Relaxed crystal structures

TlAgS (Pnma), relaxed in r2SCAN:
{"group": "Pnma", "cell": {"a": 9.229, "b": 4.404, "c": 7.175}, "sites": [["Tl", "4c", -0.001, 0.25, 0.2273], ["Ag", "4c", 0.2347, 0.25, 0.5717], ["S", "4c", 0.3055, 0.25, 0.9104]]}

ZrSeS (P-3m1), relaxed in r2SCAN:
{"group": "P-3m1", "cell": {"a": 3.749, "c": 12.519}, "sites": [["Zr", "1a", 0, 0, 0], ["Zr", "1b", 0, 0, 0.5], ["S", "2d", "1/3", "2/3", 0.1126], ["Se", "2d", "1/3", "2/3", 0.6269]]}

HfSeS (P-3m1), relaxed in r2SCAN:
{"group": "P-3m1", "cell": {"a": 3.705, "c": 12.596}, "sites": [["Hf", "1a", 0, 0, 0], ["Hf", "1b", 0, 0, 0.5], ["S", "2d", "1/3", "2/3", 0.1114], ["Se", "2d", "1/3", "2/3", 0.6254]]}

OsSeS (Pca21), relaxed in r2SCAN:
{"group": "Pca2_1", "cell": {"a": 5.81, "b": 5.813, "c": 5.808}, "sites": [["Os", "4a", 0.9917, 0.2609, 0.003], ["S", "4a", 0.3817, 0.6278, 0.3816], ["Se", "4a", 0.6194, 0.866, 0.6193]]}

OsSeS (Pca21), relaxed in HSEsol:
{"group": "Pca2_1", "cell": {"a": 5.738, "b": 5.738, "c": 5.735}, "sites": [["Os", "4a", 0.9918, 0.2606, 0.003], ["S", "4a", 0.3839, 0.6303, 0.3838], ["Se", "4a", 0.6171, 0.8636, 0.6169]]}

OsSeS (R3), relaxed in r2SCAN:
{"group": "R3", "cell": {"a": 8.216, "c": 10.063}, "sites": [["Os", "3a", 0, 0, 0.9915], ["Os", "9b", 0.1786, 0.8381, 0.3322], ["S", "3a", 0, 0, 0.6191], ["Se", "3a", 0, 0, 0.3814], ["S", "9b", 0.2439, 0.9918, 0.8706], ["Se", "9b", 0.7523, 0.0081, 0.1248]]}
